Relaxed crystal structures

MnFe2O4 (P2/m), relaxed in r2SCAN+U:
{"group": "P2/m", "cell": {"a": 5.079, "b": 3.041, "c": 5.24, "beta": 106.19}, "sites": [["Mn", "1a", 0, 0, 0], ["Fe", "1f", 0, 0.5, 0.5], ["Fe", "1g", 0.5, 0, 0.5], ["O", "2m", 0.778, 0, 0.2895], ["O", "2n", 0.2596, 0.5, 0.2725]]}
